Relaxed structures: amorphous SiO2/HfO2 with an oxide layer of 50% Bi and 50% Ta

Each slab has the added oxide between SiO2 below and HfO2 above. Learned potentials melted, quenched and relaxed it. DFT then relaxed only its middle, for up to 12 steps.

A slab (Bi4Hf24O112Si24Ta4), relaxed in r2SCAN:
168
Lattice="10.5 0 0 0 10.5 0 0 0 30" pbc="T T F"
O 7.008 1.477 5.491
O 7.602 4.289 5.524
O 7.91 9.407 5.576
O 3.692 1.853 5.691
O 8.846 6.849 5.749
O 3.615 4.779 5.791
O 2.352 7.379 5.867
O 5.194 10.15 5.895
O 0.074 8.82 6.099
Si 6.789 10.482 6.135
O 2.514 9.981 6.193
Si 7.038 2.917 6.261
Si 9.007 8.393 6.302
Si 3.836 0.393 6.445
Si 3.943 3.288 6.445
Si 7.943 5.652 6.396
Si 2.973 6.073 6.614
Si 1.629 8.667 6.587
O 6.534 6.389 6.708
O 5.534 3.272 6.801
O 8.116 2.613 7.426
O 1.665 5.462 7.365
O 4.109 6.675 7.62
O 2.869 3.189 7.675
O 8.678 5.124 7.76
O 6.96 10.434 7.756
O 8.649 8.45 7.9
O 0.127 3.354 7.979
Si 5.672 6.67 8.039
O 3.984 0.674 8.05
Si 1.584 4.051 8.143
O 1.655 8.47 8.213
Si 9.042 3.619 8.274
O 6.181 8.06 8.735
Si 7.398 9.168 8.676
O 5.913 5.393 9.008
Si 4.197 0.469 9.605
Si 1.881 9.314 9.562
O 1.158 0.319 9.667
O 1.748 4.394 9.701
O 8.669 3.369 9.829
O 3.445 9.559 9.886
O 5.699 0.259 10.186
O 7.989 9.336 10.165
O 3.676 1.818 10.362
Si 5.835 5.347 10.655
O 1.195 8.861 10.99
Si 1.011 4.615 11.101
O 9.985 5.213 11.058
O 5.042 4.005 11.177
Si 8.643 4.254 11.191
O 7.366 5.271 11.176
Si 0.785 10.462 11.245
O 5.204 6.705 11.282
Si 4.296 2.629 11.629
O 9.76 0.105 11.663
Si 8.48 9.614 11.681
Si 5.868 0.158 11.819
O 0.802 3.165 11.783
O 1.953 5.629 11.881
O 5.131 9.298 12.245
O 7.373 0.095 12.341
O 1.634 0.754 12.372
O 5.335 1.598 12.362
Si 4.896 7.721 12.539
O 8.58 3.487 12.591
O 8.761 8.356 12.627
O 3.164 2.887 12.743
Si 1.639 2.322 12.879
O 3.335 7.627 12.889
Si 2.213 6.511 13.215
Bi 9.325 6.52 13.576
O 0.854 7.263 13.628
O 5.837 7.297 13.784
Bi 7.074 3.416 14.167
O 1.015 2.474 14.327
O 2.763 5.498 14.328
Bi 10.312 9.493 14.813
O 7.508 5.424 14.882
O 5.788 1.65 15.415
O 8.496 2.574 15.537
Ta 5.921 6.399 15.508
O 9.487 7.409 15.493
O 8.384 10.009 15.51
O 5.038 4.816 15.618
O 4.124 7.222 15.959
O 0.865 5.042 16.092
Bi 0.195 2.831 16.2
Hf 3.013 5.221 16.237
O 0.342 0.608 16.314
O 3.501 0.015 16.406
Hf 7.587 0.923 16.479
O 1.017 8.695 16.469
O 3.21 3.061 16.576
Ta 4.442 1.622 16.754
Hf 3.018 8.586 16.986
Hf 0.128 6.676 17.1
O 6.454 6.888 17.264
O 5.994 0.071 17.39
O 2.141 6.68 17.484
O 5.961 2.785 17.667
O 8.827 0.871 18.138
Hf 0.26 10.171 18.067
O 9.722 5.412 18.352
O 9.795 8.385 18.467
O 4.351 5.337 18.557
O 4.357 8.318 18.646
O 2.126 9.512 18.652
O 4.234 1.364 18.887
Ta 5.681 6.636 19.04
Hf 5.611 9.93 19.206
O 0.658 1.281 19.275
Ta 5.995 2.554 19.494
O 6.854 8.417 19.622
O 7.769 3.206 19.667
O 7.128 5.759 19.766
O 6.82 0.891 20.012
Hf 9.106 1.558 20.081
Hf 8.967 4.924 20.093
Hf 8.774 8.359 20.209
Hf 2.527 1.292 20.3
O 2.298 3.302 20.259
Hf 3.171 5.058 20.306
O 2.055 6.689 20.341
Hf 2.822 8.541 20.403
O 4.918 3.487 20.695
O 4.673 6.737 20.743
O 4.362 10.105 20.744
O 9.516 10.142 20.655
O 9.973 3.258 20.761
O 9.684 6.713 20.784
O 1.784 10.118 21.068
O 3.4 1.478 22.395
O 8.65 1.461 22.394
O 3.401 4.972 22.388
O 8.65 4.962 22.389
O 3.4 8.48 22.391
O 8.65 8.465 22.392
O 0.679 1.471 22.59
O 5.93 1.469 22.587
O 0.679 4.969 22.59
O 5.929 4.969 22.584
O 0.677 8.474 22.591
O 5.929 8.472 22.586
Hf 4.814 3.22 22.873
Hf 10.065 3.219 22.876
Hf 4.817 6.721 22.87
Hf 10.067 6.718 22.875
Hf 4.813 10.222 22.877
Hf 10.063 10.221 22.879
Hf 2.15 1.474 23.981
Hf 7.399 1.464 23.979
Hf 2.155 4.972 23.976
Hf 7.402 4.964 23.974
Hf 2.152 8.475 23.978
Hf 7.4 8.465 23.977
O 3.448 3.227 24.35
O 8.694 3.213 24.347
O 3.451 6.724 24.342
O 8.699 6.709 24.347
O 1.004 3.224 24.406
O 6.253 3.217 24.401
O 1.01 6.723 24.401
O 6.257 6.718 24.398
O 1.003 10.226 24.407
O 3.446 10.226 24.352
O 6.252 10.217 24.405
O 8.694 10.21 24.353

A slab (Bi4Hf24O112Si24Ta4), relaxed in r2SCAN:
168
Lattice="10.5 0 0 0 10.5 0 0 0 30" pbc="T T F"
O 0.666 5.363 5.337
O 9.705 2.914 5.419
O 2.442 7.147 5.707
O 10.183 0.298 5.846
O 4.953 0.424 5.777
O 7.594 1.298 5.857
O 0.193 8.203 5.943
O 2.316 9.972 5.944
Si 9.18 1.547 6.196
Si 10.303 4.247 6.152
O 4.221 5.457 6.185
Si 0.956 6.766 6.16
O 5.508 2.968 6.313
O 4.506 8.368 6.405
Si 0.749 9.684 6.409
Si 6.073 1.426 6.46
O 6.653 5.391 6.45
Si 3.874 9.891 6.48
O 9.153 5.271 6.611
Si 3.725 6.947 6.643
Si 5.353 4.503 6.83
O 0.578 3.699 7.474
Si 7.882 5.614 7.456
O 9.308 1.839 7.794
O 0.909 6.389 7.759
O 6.154 0.969 8.025
O 0.769 9.697 8.042
O 3.804 10.355 8.044
O 7.91 7.113 8.106
O 3.369 6.848 8.239
O 5.13 4.514 8.451
Si 10.492 2.656 8.569
O 7.689 4.542 8.677
O 1.204 1.643 8.947
Si 2.011 6.292 8.945
Si 4.909 0.551 8.994
Si 0.849 0.109 9.348
Si 6.316 4.602 9.543
O 2.229 4.834 9.651
O 4.27 1.819 9.772
Si 7.616 7.072 9.778
O 9.908 3.389 9.867
O 9.891 0.128 10.081
O 6.341 6.105 10.14
O 1.517 7.247 10.162
O 5.649 10.254 10.156
O 1.934 10.087 10.412
O 7.261 8.455 10.461
O 6.213 3.424 10.63
O 8.888 6.532 10.617
Si 4.88 2.595 11.062
Si 2.432 4.422 11.225
Si 6.659 9.683 11.279
Si 10.107 3.357 11.473
O 3.784 3.651 11.532
Si 9.536 0.399 11.641
O 1.197 3.522 11.744
Si 1.6 7.058 11.773
O 8.002 10.419 11.87
O 9.573 1.958 12.046
Si 1.843 9.901 12.019
O 2.544 5.79 12.09
O 9.293 4.527 12.202
Si 9.211 6.15 12.169
O 5.26 1.636 12.302
O 0.174 6.781 12.444
O 2.202 8.384 12.438
O 5.623 9.562 12.538
O 0.296 10.227 12.473
O 3.063 0.252 12.628
Si 4.652 0.304 13.011
O 8.263 6.646 13.355
O 4.652 0.351 14.611
Hf 8.397 6.531 15.366
O 2.162 0.909 15.64
O 2.236 8.546 15.678
O 6.473 5.81 15.818
O 10.138 7.356 15.812
Ta 3.472 9.884 15.856
O 8.707 1.792 16.025
O 9.107 4.734 16.068
Bi 1.564 6.554 16.075
O 4.97 8.776 16.23
O 7.56 7.981 16.468
Bi 9.013 10.096 16.471
O 3.966 6.424 16.883
Ta 5.752 7.135 16.885
Ta 9.074 3.226 17.106
Bi 5.868 1.867 17.167
O 0.506 2.955 17.238
Ta 1.972 1.745 17.309
O 3.424 2.886 17.351
O 0.264 0.137 17.607
O 3.554 0.129 17.59
O 7.249 0.167 17.598
O 7.231 3.415 17.753
O 1.337 6.192 18.184
Bi 3.628 5.095 18.724
O 6.044 6.599 18.727
O 5.471 1.313 19.193
O 9.192 3.803 19.168
O 1.976 1.255 19.254
O 8.966 6.307 19.338
O 8.996 1.166 19.385
O 8.98 9.142 19.386
O 5.468 9.226 19.44
O 1.863 3.955 19.507
O 5.496 4.078 19.543
O 2.019 9.208 19.489
Hf 7.297 5.072 19.593
Hf 0.233 5.189 19.581
Hf 0.2 10.431 19.662
Hf 3.751 10.386 19.677
Hf 7.282 10.451 19.686
O 3.688 6.728 20.421
Hf 5.493 7.741 20.814
Hf 8.971 7.733 20.839
Hf 9.04 2.489 20.919
Hf 5.416 2.617 20.92
O 0.426 6.634 20.936
Hf 2.049 7.852 20.938
Hf 2.027 2.595 20.954
O 7.132 6.553 21.044
O 3.753 1.323 21.069
O 0.297 1.365 21.142
O 7.178 1.389 21.116
O 7.392 3.904 21.279
O 0.195 9.104 21.345
O 7.259 9.077 21.314
O 3.717 3.797 21.445
O 0.147 3.917 21.365
O 3.781 9.1 21.389
O 1.99 2.712 23.031
O 5.493 2.71 23.026
O 8.992 2.714 23.026
O 1.999 7.963 23.013
O 5.493 7.961 23.024
O 8.992 7.963 23.017
O 1.998 5.238 23.215
O 5.496 5.237 23.216
O 8.996 5.241 23.214
O 1.996 10.492 23.21
O 5.497 10.489 23.223
O 8.994 10.491 23.217
Hf 0.245 4.126 23.511
Hf 3.746 4.122 23.51
Hf 7.246 4.124 23.505
Hf 0.245 9.378 23.496
Hf 3.745 9.375 23.502
Hf 7.246 9.375 23.507
Hf 1.995 1.457 24.611
Hf 5.496 1.46 24.612
Hf 8.996 1.462 24.61
Hf 1.998 6.714 24.599
Hf 5.497 6.708 24.607
Hf 8.997 6.713 24.602
O 0.248 0.314 25.027
O 3.742 0.312 25.03
O 7.248 0.312 25.038
O 0.239 2.758 24.988
O 3.745 2.754 24.986
O 7.243 2.755 24.981
O 0.247 5.569 25.029
O 3.748 5.564 25.031
O 7.247 5.562 25.03
O 0.247 8.009 24.967
O 3.74 8.006 24.977
O 7.249 8.004 24.979

A slab (Bi4Hf24O112Si24Ta4), relaxed in r2SCAN:
168
Lattice="10.5 0 0 0 10.5 0 0 0 30" pbc="T T F"
O 9.567 7.525 5.239
O 6.724 8.22 5.217
O 1.742 6.793 5.694
O 4.538 7.1 5.738
Si 8.147 7.855 6.006
Si 0.199 6.823 6.217
Si 5.357 8.448 6.155
O 7.968 3.675 6.387
O 10.166 5.298 6.466
Si 3.17 6.574 6.466
O 4.016 9.436 6.497
O 6.979 1.038 6.679
O 5.403 3.307 6.667
O 3.407 5.007 6.718
O 8.493 9.266 6.788
O 7.877 6.436 6.851
Si 6.842 2.643 7.015
Si 8.683 5.002 7.072
O 6.141 8.973 7.513
Si 7.304 10.127 7.5
Si 4.506 4.257 7.634
O 0.11 7.643 7.619
O 3.148 7.397 7.871
Si 3.329 9.028 7.946
O 1.824 9.548 8.195
O 5.345 5.358 8.547
O 6.963 2.756 8.625
O 3.683 3.305 8.645
O 8.854 4.557 8.646
Si 0.592 8.653 8.783
O 7.638 0.006 9.027
O 9.391 1.949 9.272
O 4.172 9.455 9.262
O 10.077 9.801 9.266
Si 8.348 3.209 9.385
Si 9.034 0.404 9.729
Si 5.406 5.785 10.111
O 0.849 7.676 10.055
Si 3.514 3.648 10.231
O 4.591 7.133 10.492
O 2.371 4.75 10.609
O 6.892 5.999 10.675
Si 4.246 8.729 10.743
O 4.865 4.396 10.809
O 8.175 3.692 10.913
O 3.155 2.291 11.011
O 9.412 6.114 10.997
O 8.722 0.17 11.288
Si 8.129 5.244 11.441
Si 0.115 7.1 11.37
O 2.895 8.891 11.601
O 1.064 0.729 11.662
O 5.406 9.409 11.659
Si 1.989 1.985 12.11
Si 2.002 4.886 12.216
O 10.054 8.434 12.179
O 1.112 6.249 12.33
O 1.251 3.412 12.489
Si 8.948 9.615 12.473
O 7.885 5.231 13.025
O 7.552 8.98 12.981
Si 6.044 9.607 13.128
Bi 1.808 9.863 13.101
O 3.267 4.873 13.217
O 6.138 0.67 13.527
O 2.69 1.347 13.457
Bi 5.792 5.209 13.541
O 9.629 0.006 13.643
O 5.943 3.244 14.279
O 5.2 8.828 14.31
Si 6.373 1.759 14.729
Bi 2.934 3.418 15.047
Si 9.097 0.411 15.133
O 7.987 1.617 15.103
O 1.371 4.783 15.286
O 5.75 6.312 15.367
O 8.791 6.527 15.727
O 8.393 9.592 15.691
O 10.494 0.765 15.846
O 5.376 1.357 15.962
Bi 9.25 4.371 16.015
Ta 5.048 7.918 16.012
O 3.336 7.173 16.312
O 2.415 1.485 16.619
Ta 8.648 8.006 16.742
Hf 1.972 5.778 16.939
O 4.126 9.533 17
Si 0.814 1.375 17.121
O 7.48 3.996 17.077
O 3.27 4.266 17.074
O 6.644 8.333 17.066
O 10.398 8.502 17.161
O 0.134 2.826 17.302
Ta 4.194 0.879 17.433
O 0.083 5.228 17.664
O 0.625 0.53 18.487
O 4.931 2.406 18.555
O 8.548 7.712 18.734
O 2.998 0.549 18.91
O 2.345 5.698 18.927
O 5.441 10.442 18.912
O 8.78 2.545 18.96
Hf 6.996 3.822 18.996
O 5.317 5.01 19.037
O 8.585 10.221 19.027
O 5.187 7.814 19.057
O 1.798 8.342 19.134
Hf 10.388 9.109 19.15
O 1.683 3.079 19.248
Ta 10.291 3.732 19.181
O 8.676 4.967 19.198
Hf 3.539 3.942 19.251
Hf 6.915 8.995 19.333
Hf 3.62 9.042 19.408
Hf 5.174 1.235 20.539
Hf 8.69 1.161 20.48
Hf 1.72 1.348 20.459
O 6.878 2.31 20.475
Hf 8.703 6.413 20.549
Hf 5.257 6.379 20.561
Hf 1.755 6.659 20.571
O 10.38 7.614 20.596
O 10.41 2.381 20.728
O 3.541 2.409 20.768
O 0.14 5.056 20.78
O 7.033 7.595 20.784
O 3.524 7.608 20.892
O 0.091 10.341 20.897
O 3.559 5.066 20.997
O 6.98 5.064 20.98
O 3.618 10.252 21.046
O 6.959 10.291 20.989
O 1.771 0.946 22.634
O 5.282 0.947 22.631
O 8.776 0.953 22.631
O 1.779 6.196 22.626
O 5.274 6.198 22.628
O 8.775 6.201 22.625
O 1.777 3.666 22.822
O 5.276 3.669 22.818
O 8.776 3.674 22.826
O 1.774 8.919 22.823
O 5.275 8.92 22.827
O 8.775 8.924 22.822
Hf 0.027 4.785 23.109
Hf 3.526 4.784 23.109
Hf 7.025 4.787 23.108
Hf 0.025 10.038 23.115
Hf 3.525 10.033 23.114
Hf 7.025 10.039 23.116
Hf 1.775 2.199 24.216
Hf 5.276 2.201 24.213
Hf 8.775 2.2 24.217
Hf 1.774 7.446 24.212
Hf 5.274 7.448 24.215
Hf 8.774 7.451 24.21
O 0.023 0.905 24.592
O 3.527 0.904 24.583
O 7.029 0.906 24.591
O 0.026 3.348 24.64
O 3.526 3.346 24.639
O 7.023 3.349 24.637
O 0.027 6.154 24.58
O 3.525 6.152 24.584
O 7.024 6.155 24.583
O 0.023 8.596 24.639
O 3.522 8.594 24.642
O 7.025 8.597 24.64

A slab (Bi4Hf24O112Si24Ta4), relaxed in r2SCAN:
168
Lattice="10.5 0 0 0 10.5 0 0 0 30" pbc="T T F"
O 8.241 4.316 5.298
O 5.349 4.508 5.43
O 0.232 5.026 5.417
O 10.277 2.437 5.819
O 2.716 5.594 5.831
O 0.695 7.567 5.887
Si 9.689 3.949 6.003
Si 6.854 4.629 6.112
O 0.072 10.287 6.066
Si 1.188 6.043 6.234
O 2.595 9.152 6.246
O 8.18 1.117 6.259
Si 3.985 4.705 6.356
O 5.634 1.477 6.479
Si 9.772 1.103 6.617
O 3.477 3.138 6.594
O 6.851 6.189 6.622
Si 0.996 9.025 6.554
O 5.046 8.304 7.059
Si 7.044 1.832 7.174
Si 4.295 1.884 7.291
O 6.988 3.467 7.264
Si 3.743 9.258 7.395
O 3.729 0.395 7.609
O 9.613 4.097 7.63
O 4.532 5.652 7.606
Si 5.669 6.847 7.561
O 0.929 5.877 7.845
O 0.747 9.041 8.165
O 9.845 1.242 8.269
O 7.288 1.22 8.67
O 4.702 2.615 8.676
Si 10.188 5.199 8.669
O 3.22 8.6 8.788
O 8.946 6.193 8.953
O 6.398 7.083 8.987
O 2.28 2.063 9.268
Si 8.684 1.259 9.452
Si 1.721 8.875 9.472
O 0.415 4.191 9.728
Si 7.576 6.31 9.822
Si 3.759 2.402 9.958
Si 1.479 3.126 10.273
O 7.26 4.822 10.378
O 1.601 7.543 10.355
O 8.69 10.427 10.388
O 8.565 2.536 10.486
O 1.312 10.107 10.486
O 3.011 3.621 10.84
O 4.62 1.393 10.899
O 7.884 7.19 11.116
O 0.77 2.128 11.322
Si 7.726 3.626 11.373
Si 0.917 0.56 11.759
O 1.068 5.454 11.775
Si 1.241 7.067 11.858
O 6.305 3.088 11.981
Si 8.447 10.424 12.008
O 10.309 7.824 12.13
Si 5.662 1.606 12.153
O 7.022 0.708 12.282
Si 8.744 7.599 12.399
O 9.963 0.33 12.51
O 8.64 4.066 12.656
O 2.171 0.36 12.782
O 8.129 9.038 12.775
O 2.207 7.339 13.129
O 4.652 1.413 13.415
Bi 2.251 4.837 13.408
O 8.614 6.511 13.589
Si 3.026 1.354 13.749
O 2.286 2.747 13.79
Si 9.136 4.976 13.922
O 0.216 4.937 14.278
O 2.991 0.7 15.261
Bi 0.44 7.433 15.276
O 8.391 4.695 15.351
Bi 3.806 7.775 15.68
O 9.404 8.871 15.655
O 2.735 5.772 15.768
O 2 8.402 16.357
O 7.162 10.34 16.423
O 3.778 3.101 16.623
Bi 7.929 2.133 16.678
Ta 3.331 1.26 17.013
O 6.524 3.707 17.116
O 10.165 6.53 17.116
Ta 8.311 9.139 17.091
Hf 8.361 5.463 17.206
Ta 2.814 4.637 17.261
O 7.452 7.314 17.251
O 4.684 0.092 17.36
O 1.342 3.522 17.387
O 4.541 6.991 17.446
O 9.462 0.287 17.693
O 9.063 3.554 17.867
O 1.788 0.839 18.001
O 7.064 1.716 18.749
O 4.095 4.731 18.74
O 1.715 5.579 18.782
O 6.802 5.438 18.949
O 9.485 8.713 18.891
O 6.923 9.116 18.886
O 4.33 1.95 18.983
Hf 5.827 3.564 18.96
Hf 5.787 7.33 18.95
Ta 0.292 0.037 19.056
Hf 0.22 3.823 19.072
O 1.438 8.914 19.06
O 9.479 5.556 19.173
Hf 5.611 0.165 19.305
Hf 0.395 7.155 19.275
O 4.449 8.932 19.348
O 10.252 1.891 19.497
O 1.879 3.546 20.365
Hf 8.405 1.901 20.504
Hf 3.132 5.383 20.503
Hf 2.9 8.984 20.545
O 1.903 0.318 20.565
Hf 3.095 1.981 20.621
O 7.139 3.531 20.578
Hf 8.112 5.386 20.635
Hf 8.255 8.92 20.575
O 4.571 6.791 20.733
O 1.953 7.133 20.726
O 7.182 7.227 20.684
O 7.197 0.229 20.799
O 9.764 10.449 20.853
O 4.457 0.277 21.021
O 4.427 3.664 21.036
O 9.611 3.758 20.998
O 9.756 7.246 21.009
O 3.327 1.909 22.641
O 8.576 1.903 22.641
O 3.326 5.404 22.641
O 8.575 5.406 22.641
O 3.325 8.903 22.64
O 8.575 8.905 22.642
O 0.606 1.904 22.837
O 5.854 1.904 22.839
O 0.604 5.4 22.838
O 5.854 5.406 22.836
O 0.602 8.903 22.837
O 5.855 8.905 22.838
Hf 4.743 0.154 23.122
Hf 9.991 0.154 23.123
Hf 4.741 3.655 23.124
Hf 9.991 3.652 23.124
Hf 4.741 7.155 23.123
Hf 9.99 7.151 23.123
Hf 2.079 1.903 24.227
Hf 7.328 1.904 24.228
Hf 2.078 5.401 24.227
Hf 7.327 5.404 24.226
Hf 2.077 8.902 24.224
Hf 7.329 8.904 24.228
O 3.375 0.155 24.592
O 8.625 0.157 24.599
O 3.374 3.657 24.599
O 8.622 3.655 24.596
O 0.934 7.152 24.648
O 3.375 7.154 24.598
O 6.184 7.157 24.65
O 8.626 7.154 24.599
O 0.933 0.154 24.65
O 6.183 0.154 24.653
O 0.931 3.652 24.654
O 6.181 3.656 24.651

A slab (Bi4Hf24O112Si24Ta4), relaxed in r2SCAN:
168
Lattice="10.5 0 0 0 10.5 0 0 0 30" pbc="T T F"
O 6.974 1.133 5.357
O 4.211 0.313 5.537
O 9.504 0.503 5.547
O 8.792 3.213 5.546
O 1.548 0.157 5.581
Si 8.408 1.641 5.945
O 10.424 8.464 6.074
Si 5.689 0.572 6.207
O 9.564 5.928 6.195
Si 0.152 10.073 6.24
Si 2.854 0.858 6.253
O 3.076 2.492 6.328
Si 8.686 4.574 6.492
O 7.142 5.053 6.473
O 6.045 9.573 6.702
Si 9.586 7.378 6.972
O 4.683 4.481 7.09
O 8.088 7.968 7.071
O 5.433 1.809 7.244
Si 4.251 2.934 7.39
Si 5.97 5.375 7.537
O 8.391 1.663 7.58
O 5.741 6.997 7.616
Si 6.633 8.383 7.614
O 2.651 0.529 7.863
O 0.504 2.255 7.918
O 0.215 10.229 7.876
O 9.149 4.119 7.986
Si 9.465 2.589 8.382
Si 1.196 0.878 8.497
O 10.138 7.206 8.505
O 3.826 2.789 8.929
O 6.43 4.784 8.973
O 6.766 9.087 9.056
O 9.2 2.169 9.937
Si 0.185 7.897 9.866
O 1.432 8.908 9.916
O 1.041 1.121 10.077
Si 6.564 5.572 10.389
O 5.124 6.33 10.364
O 7.882 6.525 10.402
Si 3.729 2.413 10.491
O 9.411 8.648 10.542
Si 6.146 9.409 10.529
O 3.364 0.875 10.757
O 6.293 0.477 10.874
O 0.441 6.662 10.947
O 4.671 8.769 10.9
Si 10.293 1.714 11.045
O 2.668 3.555 10.974
Si 8.355 7.767 11.364
O 5.012 2.593 11.507
Si 4.43 7.254 11.475
O 2.844 7.152 11.616
O 7.035 8.633 11.617
O 0.182 3.146 11.718
Bi 1.917 10.089 11.665
O 6.653 4.879 11.863
O 10.37 0.544 12.116
Si 5.623 1.23 12.162
Si 1.631 3.627 12.176
Si 1.433 6.638 12.213
O 1.578 5.112 12.787
O 4.986 6.652 12.909
O 8.846 7.452 12.877
O 4.771 0.101 12.983
Si 6.077 5.467 13.275
O 2.173 2.663 13.363
O 6.601 1.621 13.472
O 1.118 7.442 13.577
O 5.605 4.179 14.127
Si 7.964 7.589 14.244
O 7.128 6.196 14.271
O 6.994 8.878 14.287
O 2.547 0.183 14.716
Hf 5.787 10.331 14.687
Ta 2.654 2.15 15.075
Ta 6.44 2.783 15.2
Bi 1.767 6.184 15.231
O 4.528 1.714 15.27
O 0.032 4.832 15.633
O 8.854 7.695 15.587
O 8.194 3.317 15.656
O 3.043 3.886 15.904
O 2.917 8.245 15.863
Si 2.18 9.707 15.934
O 6.791 1.009 16.032
O 0.589 9.547 16.034
O 1.172 2.025 16.21
O 5.116 9.392 16.424
O 4.409 6.203 16.678
O 5.707 3.428 16.821
Ta 9.402 4.19 16.892
Hf 9.924 8.38 17.033
O 0.878 6.989 17.08
Ta 4.321 7.906 17.327
O 8.242 5.566 17.392
O 2.696 10.384 17.358
Hf 4.112 4.342 17.501
Bi 5.139 0.863 17.83
Bi 1.267 1.277 18.241
O 9.39 2.619 18.339
O 9.677 10.1 18.379
O 3.11 2.723 18.539
O 0.067 4.748 18.465
O 5.902 7.718 18.53
O 6.812 10.157 18.574
O 2.941 7.896 18.662
O 6.57 2.152 18.929
O 2.948 5.252 18.999
Hf 7.335 6.257 19.036
O 9.807 7.538 18.966
Hf 8.236 0.981 19.112
O 5.777 4.971 19.117
Hf 1.213 6.374 19.114
O 4.504 10.227 19.821
O 1.244 10.143 20.13
Hf 9.923 3.784 20.228
O 8.154 4.857 20.226
Hf 6.452 3.517 20.321
Hf 2.696 3.704 20.331
Hf 6.29 9.041 20.255
Hf 10.021 9.096 20.271
Hf 2.978 9.059 20.352
O 1.081 2.485 20.646
O 7.723 7.572 20.593
O 8.275 10.163 20.636
O 1.023 5.031 20.684
O 1.197 7.691 20.747
O 8.286 2.372 20.776
O 4.572 2.882 20.822
O 4.637 7.874 20.878
O 2.863 3.659 22.427
O 6.374 3.657 22.43
O 9.871 3.659 22.43
O 2.867 8.906 22.422
O 6.375 8.906 22.424
O 9.87 8.907 22.423
O 2.865 1.13 22.622
O 6.371 1.129 22.62
O 9.867 1.13 22.625
O 2.869 6.378 22.623
O 6.367 6.377 22.619
O 9.866 6.378 22.623
Hf 1.117 2.245 22.914
Hf 4.618 2.243 22.907
Hf 8.119 2.247 22.912
Hf 1.117 7.493 22.905
Hf 4.619 7.493 22.907
Hf 8.118 7.495 22.905
Hf 2.866 4.907 24.014
Hf 6.367 4.909 24.013
Hf 9.867 4.908 24.016
Hf 2.866 10.154 24.009
Hf 6.37 10.158 24.009
Hf 9.867 10.155 24.011
O 1.117 0.801 24.44
O 4.618 0.802 24.432
O 8.117 0.804 24.439
O 1.119 3.611 24.39
O 4.614 3.612 24.378
O 8.123 3.612 24.389
O 1.116 6.054 24.437
O 4.619 6.055 24.44
O 8.114 6.056 24.437
O 1.12 8.858 24.379
O 4.619 8.861 24.378
O 8.121 8.861 24.38
